Relaxed structures from a DFT study of Si on Ge's site at the 30° Shockley partial in Ge (Fd-3m)

They can include metastable forms and reference structures, such as a clean host or a free molecule. Learned potentials proposed many of the starting structures, and made any amorphous part.

The defect in the perfect supercell (Ge575Si, charge +2), relaxed in r2SCAN:
576
Lattice="20.8635 -19.6703 0 20.8635 19.6703 0 0 0 16.0607" pbc="T T T"
Ge 20.863 -17.21 0
Ge 23.18 -16.392 0.001
Ge 16.227 -13.933 0
Ge 23.182 -13.931 0
Ge 18.544 -13.115 0.001
Ge 25.499 -13.113 0.001
Ge 11.591 -10.654 0
Ge 18.546 -10.654 0
Ge 25.501 -10.652 0
Ge 13.908 -9.836 0.001
Ge 20.863 -9.836 0.001
Ge 27.818 -9.834 0.002
Ge 13.909 -7.375 0
Ge 20.864 -7.375 0
Ge 9.271 -6.557 0.001
Ge 16.226 -6.557 0.001
Ge 23.182 -6.557 0.002
Ge 9.272 -4.096 0
Ge 16.227 -4.096 0
Ge 23.182 -4.096 0.001
Ge 30.137 -4.097 0.001
Ge 37.09 -4.097 0.001
Ge 4.635 -3.279 0.001
Ge 11.589 -3.279 0.001
Ge 18.544 -3.279 0.001
Ge 25.499 -3.279 0.002
Ge 4.636 -0.818 0
Ge 11.591 -0.818 0
Ge 18.545 -0.818 0
Ge 25.5 -0.818 0.001
Ge 32.456 -0.826 -0.001
Ge 39.408 -0.819 0
Ge -0.002 -0.001 0.001
Ge 6.953 0 0.001
Ge 13.908 0 0.001
Ge 20.862 0 0.002
Ge 27.817 -0.001 0.002
Ge 34.771 -0.003 0.002
Ge 6.955 2.461 0
Ge 13.909 2.461 0
Ge 20.863 2.461 0
Ge 27.818 2.46 0.001
Ge 34.772 2.459 0
Ge 9.271 3.279 0.001
Ge 16.226 3.279 0.002
Ge 23.18 3.278 0.001
Ge 30.136 3.277 0.002
Ge 37.089 3.277 0.001
Ge 9.273 5.74 0
Ge 16.226 5.74 0.001
Ge 23.181 5.739 0
Ge 30.136 5.738 0
Ge 11.59 6.557 0.001
Ge 18.544 6.557 0.002
Ge 25.499 6.556 0.001
Ge 32.453 6.556 0.001
Ge 11.591 9.017 0.001
Ge 18.544 9.018 0
Ge 25.499 9.017 0
Ge 20.862 9.835 0.001
Ge 27.817 9.834 0.001
Ge 20.862 12.296 0.001
Ge 27.817 12.295 0
Ge 23.179 13.113 0.001
Ge 23.181 15.574 0
Ge 18.544 16.391 0.001
Ge 19.703 -16.393 2.009
Ge 19.705 -13.932 2.008
Ge 26.659 -13.931 2.008
Ge 15.067 -13.115 2.009
Ge 22.022 -13.114 2.009
Ge 15.068 -10.654 2.007
Ge 22.023 -10.653 2.007
Ge 28.977 -10.653 2.008
Ge 10.431 -9.836 2.009
Ge 17.385 -9.836 2.009
Ge 24.341 -9.835 2.009
Ge 10.431 -7.375 2.008
Ge 17.387 -7.375 2.008
Ge 24.344 -7.374 2.007
Ge 31.296 -7.374 2.009
Ge 12.749 -6.557 2.009
Ge 19.704 -6.557 2.009
Ge 26.663 -6.557 2.007
Ge 33.613 -6.558 2.004
Ge 5.795 -4.096 2.007
Ge 12.75 -4.096 2.007
Ge 19.704 -4.096 2.008
Ge 26.66 -4.096 2.008
Ge 33.613 -4.098 2.009
Ge 8.112 -3.279 2.009
Ge 15.067 -3.279 2.009
Ge 22.022 -3.279 2.009
Ge 28.977 -3.279 2.01
Ge 35.93 -3.28 2.01
Ge 1.158 -0.818 2.007
Ge 8.113 -0.818 2.007
Ge 15.068 -0.818 2.007
Ge 22.023 -0.818 2.008
Ge 28.977 -0.819 2.008
Ge 35.931 -0.819 2.009
Ge 3.476 -0.001 2.008
Ge 10.431 0 2.008
Ge 17.385 0 2.009
Ge 24.34 0 2.009
Ge 31.296 -0.005 2.008
Ge 38.248 -0.001 2.009
Ge 3.477 2.461 2.007
Ge 10.431 2.461 2.007
Ge 17.386 2.461 2.008
Ge 24.341 2.461 2.008
Ge 31.296 2.457 2.007
Ge 38.25 2.46 2.008
Ge 5.794 3.278 2.009
Ge 12.749 3.279 2.009
Ge 19.703 3.278 2.009
Ge 26.658 3.278 2.009
Ge 33.612 3.277 2.009
Ge 12.749 5.74 2.008
Ge 19.704 5.739 2.008
Ge 26.659 5.739 2.008
Ge 33.613 5.738 2.008
Ge 8.113 6.557 2.009
Ge 15.065 6.562 2.007
Ge 22.021 6.556 2.009
Ge 28.976 6.556 2.009
Ge 15.065 9.024 2.006
Ge 22.022 9.017 2.008
Ge 28.977 9.017 2.008
Ge 10.431 9.836 2.01
Ge 17.384 9.835 2.009
Ge 24.339 9.835 2.009
Ge 17.378 12.296 2.005
Ge 24.339 12.296 2.008
Ge 19.697 13.113 2.007
Ge 26.657 13.113 2.009
Ge 19.703 15.574 2.008
Ge 22.02 16.391 2.009
Ge 20.863 -17.21 4.015
Ge 23.18 -16.392 4.016
Ge 16.227 -13.932 4.015
Ge 23.182 -13.931 4.015
Ge 18.545 -13.114 4.016
Ge 25.499 -13.114 4.016
Ge 11.591 -10.654 4.015
Ge 18.546 -10.653 4.015
Ge 25.5 -10.653 4.016
Ge 13.908 -9.836 4.016
Ge 20.863 -9.836 4.016
Ge 27.817 -9.835 4.017
Ge 13.909 -7.375 4.015
Ge 20.865 -7.375 4.015
Ge 27.819 -7.374 4.016
Ge 9.271 -6.558 4.016
Ge 16.227 -6.557 4.017
Ge 23.183 -6.557 4.016
Ge 30.136 -6.557 4.017
Ge 9.272 -4.096 4.015
Ge 16.227 -4.096 4.015
Ge 23.182 -4.096 4.016
Ge 30.136 -4.096 4.017
Ge 37.09 -4.096 4.016
Ge 4.635 -3.279 4.016
Ge 11.589 -3.279 4.016
Ge 18.544 -3.278 4.017
Ge 25.499 -3.279 4.017
Ge 32.454 -3.28 4.018
Ge 4.636 -0.818 4.015
Ge 11.591 -0.818 4.015
Ge 18.545 -0.817 4.016
Ge 25.5 -0.818 4.016
Ge 32.455 -0.819 4.017
Ge 39.408 -0.818 4.016
Ge -0.001 -0.001 4.016
Ge 6.953 -0.001 4.016
Ge 13.908 0 4.016
Ge 20.862 0 4.017
Ge 27.817 -0.001 4.017
Ge 34.771 -0.001 4.017
Ge 6.954 2.461 4.015
Ge 13.909 2.461 4.015
Ge 20.863 2.461 4.016
Ge 27.818 2.46 4.016
Ge 34.773 2.46 4.016
Ge 9.271 3.278 4.016
Ge 16.225 3.281 4.016
Ge 23.18 3.278 4.017
Ge 30.136 3.276 4.016
Ge 37.09 3.277 4.017
Ge 9.272 5.739 4.016
Ge 16.225 5.742 4.014
Ge 23.181 5.739 4.016
Ge 30.137 5.737 4.015
Ge 11.589 6.557 4.017
Ge 18.543 6.557 4.016
Ge 25.498 6.556 4.017
Ge 32.453 6.556 4.016
Ge 11.59 9.018 4.016
Ge 18.544 9.018 4.015
Ge 25.499 9.017 4.015
Ge 13.907 9.836 4.018
Ge 20.861 9.835 4.016
Ge 27.817 9.834 4.017
Ge 13.908 12.296 4.015
Ge 20.859 12.296 4.014
Ge 27.817 12.295 4.016
Ge 16.224 13.113 4.017
Ge 23.177 13.113 4.016
Ge 23.181 15.574 4.015
Ge 18.544 16.391 4.017
Ge 19.703 -16.393 6.024
Ge 19.705 -13.932 6.023
Ge 26.659 -13.931 6.023
Ge 15.067 -13.114 6.024
Ge 22.022 -13.114 6.024
Ge 15.068 -10.653 6.022
Ge 22.023 -10.653 6.023
Ge 28.977 -10.653 6.024
Ge 10.431 -9.836 6.024
Ge 17.386 -9.836 6.024
Ge 24.34 -9.835 6.024
Ge 10.432 -7.375 6.023
Ge 17.387 -7.375 6.023
Ge 24.342 -7.375 6.024
Ge 31.295 -7.375 6.024
Ge 12.749 -6.557 6.024
Ge 19.705 -6.557 6.024
Ge 26.659 -6.557 6.025
Ge 33.612 -6.557 6.028
Ge 5.795 -4.096 6.022
Ge 12.75 -4.096 6.022
Ge 19.705 -4.096 6.023
Ge 26.659 -4.096 6.024
Ge 33.614 -4.097 6.025
Ge 8.112 -3.279 6.024
Ge 15.067 -3.279 6.024
Ge 22.022 -3.279 6.024
Ge 28.976 -3.279 6.025
Ge 35.93 -3.279 6.025
Ge 1.159 -0.818 6.023
Ge 8.113 -0.818 6.023
Ge 15.068 -0.817 6.023
Ge 22.023 -0.818 6.023
Ge 28.977 -0.818 6.024
Ge 35.931 -0.818 6.024
Ge 3.476 -0.001 6.024
Ge 10.43 0 6.024
Ge 17.384 0.001 6.024
Ge 24.34 -0.001 6.025
Ge 31.295 -0.001 6.026
Ge 38.248 -0.001 6.024
Ge 3.477 2.461 6.022
Ge 10.431 2.461 6.023
Ge 17.385 2.463 6.023
Ge 24.341 2.46 6.023
Ge 31.296 2.459 6.024
Ge 38.25 2.46 6.023
Ge 5.794 3.278 6.024
Ge 12.748 3.278 6.024
Ge 19.703 3.279 6.024
Ge 26.658 3.277 6.024
Ge 33.613 3.277 6.024
Ge 12.749 5.74 6.023
Ge 19.703 5.74 6.023
Ge 26.659 5.739 6.023
Ge 33.614 5.738 6.023
Ge 8.112 6.557 6.024
Ge 15.066 6.558 6.025
Ge 22.02 6.557 6.024
Ge 28.977 6.554 6.024
Ge 15.067 9.018 6.024
Ge 22.021 9.018 6.023
Ge 28.977 9.016 6.023
Ge 10.431 9.835 6.026
Ge 17.384 9.835 6.025
Ge 24.338 9.835 6.024
Ge 17.384 12.296 6.024
Ge 24.337 12.296 6.023
Ge 19.701 13.113 6.024
Ge 26.655 13.113 6.024
Ge 19.703 15.574 6.023
Ge 22.021 16.391 6.024
Ge 20.863 -17.21 8.031
Ge 23.18 -16.392 8.031
Ge 16.227 -13.932 8.03
Ge 23.182 -13.931 8.03
Ge 18.545 -13.114 8.032
Ge 25.499 -13.114 8.032
Ge 11.591 -10.654 8.03
Ge 18.546 -10.653 8.031
Ge 25.5 -10.653 8.031
Ge 13.908 -9.836 8.031
Ge 20.863 -9.836 8.032
Ge 27.817 -9.835 8.032
Ge 13.909 -7.375 8.03
Ge 20.865 -7.375 8.031
Ge 27.819 -7.375 8.032
Ge 9.271 -6.558 8.031
Ge 16.227 -6.557 8.031
Ge 23.183 -6.557 8.034
Ge 30.135 -6.557 8.033
Ge 9.272 -4.096 8.03
Ge 16.227 -4.096 8.03
Ge 23.182 -4.096 8.031
Ge 30.137 -4.097 8.031
Ge 37.09 -4.096 8.032
Ge 4.635 -3.279 8.031
Ge 11.589 -3.279 8.031
Ge 18.544 -3.278 8.031
Ge 25.499 -3.279 8.033
Ge 32.454 -3.28 8.033
Ge 4.636 -0.818 8.03
Ge 11.591 -0.817 8.03
Ge 18.545 -0.817 8.03
Ge 25.5 -0.818 8.031
Ge 32.455 -0.819 8.032
Ge 39.409 -0.818 8.031
Ge -0.001 -0.001 8.031
Ge 6.953 -0.001 8.031
Ge 13.908 0 8.031
Ge 20.862 0 8.032
Ge 27.818 -0.001 8.033
Ge 34.772 -0.001 8.033
Ge 6.954 2.461 8.03
Ge 13.909 2.461 8.03
Ge 20.863 2.461 8.03
Ge 27.818 2.46 8.031
Ge 34.773 2.46 8.031
Ge 9.271 3.278 8.032
Ge 16.225 3.281 8.033
Ge 23.18 3.278 8.032
Ge 30.136 3.275 8.034
Ge 37.09 3.277 8.032
Ge 9.272 5.739 8.031
Ge 16.225 5.743 8.033
Ge 23.181 5.739 8.03
Ge 30.137 5.737 8.031
Ge 11.589 6.557 8.032
Ge 18.543 6.557 8.032
Ge 25.498 6.556 8.032
Ge 32.454 6.555 8.032
Ge 11.59 9.018 8.033
Ge 18.544 9.018 8.031
Ge 25.499 9.017 8.03
Ge 13.907 9.835 8.034
Ge 20.861 9.835 8.032
Ge 27.817 9.834 8.031
Ge 13.908 12.296 8.039
Ge 20.858 12.296 8.033
Ge 27.817 12.295 8.03
Ge 16.224 13.113 8.033
Ge 23.177 13.113 8.033
Ge 23.181 15.574 8.03
Ge 18.543 16.391 8.032
Ge 19.703 -16.393 10.039
Ge 19.705 -13.932 10.038
Ge 26.659 -13.931 10.038
Ge 15.067 -13.115 10.039
Ge 22.022 -13.114 10.039
Ge 15.068 -10.654 10.038
Ge 22.023 -10.653 10.038
Ge 28.978 -10.653 10.039
Ge 10.431 -9.836 10.039
Ge 17.385 -9.836 10.039
Ge 24.341 -9.835 10.04
Ge 10.431 -7.375 10.038
Ge 17.387 -7.375 10.038
Ge 24.345 -7.374 10.04
Ge 31.296 -7.374 10.04
Ge 12.749 -6.557 10.039
Ge 19.704 -6.557 10.04
Ge 26.664 -6.557 10.043
Ge 5.795 -4.096 10.038
Ge 12.75 -4.096 10.037
Ge 19.704 -4.096 10.038
Ge 26.66 -4.096 10.039
Ge 33.613 -4.098 10.04
Ge 8.112 -3.279 10.039
Ge 15.067 -3.279 10.039
Ge 22.022 -3.279 10.04
Ge 28.977 -3.279 10.04
Ge 35.93 -3.28 10.041
Ge 1.158 -0.818 10.038
Ge 8.113 -0.818 10.038
Ge 15.068 -0.818 10.038
Ge 22.023 -0.818 10.038
Ge 28.978 -0.819 10.039
Ge 35.931 -0.819 10.039
Ge 3.476 -0.001 10.039
Ge 10.431 0 10.039
Ge 17.385 0 10.039
Ge 24.34 -0.001 10.04
Ge 31.296 -0.006 10.044
Ge 38.248 -0.001 10.04
Ge 3.477 2.461 10.038
Ge 10.431 2.461 10.038
Ge 17.386 2.461 10.038
Ge 24.341 2.461 10.038
Ge 31.296 2.456 10.04
Ge 38.25 2.46 10.038
Ge 5.794 3.278 10.039
Ge 12.749 3.279 10.039
Ge 19.703 3.278 10.039
Ge 26.658 3.278 10.04
Ge 33.612 3.276 10.04
Ge 12.749 5.74 10.039
Ge 19.704 5.739 10.038
Ge 26.659 5.739 10.038
Ge 33.614 5.737 10.038
Ge 8.113 6.557 10.04
Ge 15.065 6.562 10.043
Ge 22.021 6.556 10.039
Ge 28.976 6.555 10.04
Ge 15.065 9.024 10.044
Ge 22.022 9.017 10.038
Ge 28.977 9.016 10.038
Ge 10.431 9.836 10.042
Ge 17.384 9.836 10.04
Ge 24.339 9.835 10.039
Ge 17.377 12.296 10.043
Ge 24.34 12.296 10.038
Ge 19.697 13.113 10.043
Ge 26.657 13.113 10.039
Ge 19.703 15.574 10.039
Ge 22.021 16.391 10.039
Ge 33.613 -6.558 10.053
Ge 20.863 -17.21 12.046
Ge 23.18 -16.392 12.047
Ge 16.227 -13.933 12.046
Ge 23.182 -13.931 12.046
Ge 18.544 -13.115 12.047
Ge 25.499 -13.113 12.047
Ge 11.591 -10.654 12.045
Ge 18.546 -10.654 12.046
Ge 25.501 -10.652 12.046
Ge 13.908 -9.836 12.046
Ge 20.863 -9.836 12.047
Ge 27.819 -9.835 12.048
Ge 13.909 -7.375 12.045
Ge 20.864 -7.375 12.046
Ge 9.271 -6.558 12.046
Ge 16.226 -6.557 12.047
Ge 23.182 -6.557 12.048
Ge 9.272 -4.096 12.045
Ge 16.227 -4.096 12.045
Ge 23.182 -4.096 12.046
Ge 30.137 -4.097 12.047
Ge 37.091 -4.097 12.047
Ge 4.635 -3.279 12.046
Ge 11.589 -3.279 12.046
Ge 18.544 -3.279 12.047
Ge 25.499 -3.279 12.048
Ge 4.636 -0.818 12.045
Ge 11.591 -0.818 12.045
Ge 18.545 -0.818 12.046
Ge 25.5 -0.818 12.046
Ge 39.408 -0.818 12.046
Ge -0.002 -0.001 12.047
Ge 6.953 0 12.047
Ge 13.908 0 12.046
Ge 20.862 0 12.047
Ge 27.817 -0.001 12.048
Ge 34.771 -0.003 12.048
Ge 6.955 2.461 12.046
Ge 13.909 2.461 12.045
Ge 20.863 2.461 12.046
Ge 27.818 2.46 12.046
Ge 34.772 2.459 12.046
Ge 9.271 3.279 12.047
Ge 16.226 3.279 12.047
Ge 23.18 3.278 12.047
Ge 30.136 3.276 12.048
Ge 37.089 3.276 12.047
Ge 9.273 5.74 12.046
Ge 16.227 5.74 12.046
Ge 23.181 5.739 12.046
Ge 30.136 5.737 12.046
Ge 11.589 6.557 12.047
Ge 18.544 6.557 12.047
Ge 25.499 6.556 12.047
Ge 32.453 6.556 12.047
Ge 11.591 9.018 12.048
Ge 18.544 9.018 12.047
Ge 25.499 9.017 12.045
Ge 20.861 9.835 12.047
Ge 27.817 9.834 12.047
Ge 20.862 12.296 12.046
Ge 27.817 12.295 12.045
Ge 23.179 13.113 12.046
Ge 23.181 15.574 12.046
Ge 18.544 16.391 12.047
Ge 27.826 -7.374 12.051
Ge 30.146 -6.557 12.053
Ge 32.457 -3.289 12.054
Ge 32.457 -0.826 12.052
Ge 13.904 9.844 12.054
Ge 13.888 12.31 12.085
Ge 16.215 13.113 12.054
Ge 19.702 -16.395 14.055
Ge 19.704 -13.933 14.053
Ge 26.662 -13.928 14.054
Ge 15.067 -13.115 14.054
Ge 22.021 -13.115 14.054
Ge 15.068 -10.654 14.053
Ge 22.023 -10.653 14.053
Ge 28.982 -10.646 14.054
Ge 10.431 -9.836 14.054
Ge 17.385 -9.836 14.055
Ge 24.34 -9.836 14.055
Ge 10.431 -7.375 14.053
Ge 17.387 -7.375 14.053
Ge 24.342 -7.375 14.054
Ge 31.334 -7.361 14.055
Ge 12.749 -6.557 14.054
Ge 19.704 -6.557 14.055
Ge 26.66 -6.557 14.056
Si 33.613 -6.557 14.061
Ge 5.795 -4.096 14.053
Ge 12.75 -4.096 14.053
Ge 19.704 -4.096 14.053
Ge 26.66 -4.096 14.054
Ge 33.614 -4.138 14.055
Ge 8.112 -3.279 14.054
Ge 15.067 -3.279 14.054
Ge 22.022 -3.279 14.055
Ge 28.977 -3.279 14.056
Ge 35.925 -3.289 14.055
Ge 1.159 -0.818 14.053
Ge 8.113 -0.818 14.053
Ge 15.068 -0.818 14.053
Ge 22.023 -0.818 14.053
Ge 28.977 -0.819 14.054
Ge 35.926 -0.826 14.054
Ge 3.476 0.001 14.054
Ge 10.431 0 14.054
Ge 17.385 0 14.055
Ge 24.34 0 14.055
Ge 31.295 -0.003 14.056
Ge 38.245 -0.006 14.055
Ge 3.478 2.462 14.053
Ge 10.431 2.461 14.053
Ge 17.386 2.461 14.054
Ge 24.341 2.461 14.053
Ge 31.296 2.458 14.054
Ge 38.248 2.456 14.054
Ge 5.795 3.28 14.054
Ge 12.749 3.278 14.054
Ge 19.703 3.278 14.055
Ge 26.658 3.278 14.055
Ge 33.612 3.277 14.055
Ge 12.75 5.739 14.053
Ge 19.704 5.739 14.053
Ge 26.659 5.739 14.053
Ge 33.613 5.738 14.053
Ge 8.116 6.562 14.055
Ge 15.067 6.557 14.055
Ge 22.021 6.556 14.055
Ge 28.976 6.555 14.055
Ge 15.066 9.018 14.055
Ge 22.022 9.017 14.053
Ge 28.977 9.016 14.053
Ge 10.438 9.844 14.056
Ge 17.384 9.836 14.055
Ge 24.339 9.835 14.054
Ge 17.385 12.297 14.054
Ge 24.339 12.296 14.053
Ge 19.703 13.113 14.055
Ge 26.657 13.113 14.054
Ge 19.704 15.574 14.053
Ge 22.021 16.392 14.054
Ge 13.89 12.308 16.033
Ge 27.826 -7.374 16.059
Ge 30.145 -6.557 16.057
Ge 32.457 -3.288 16.058
Ge 13.904 9.843 16.058
Ge 16.217 13.114 16.057
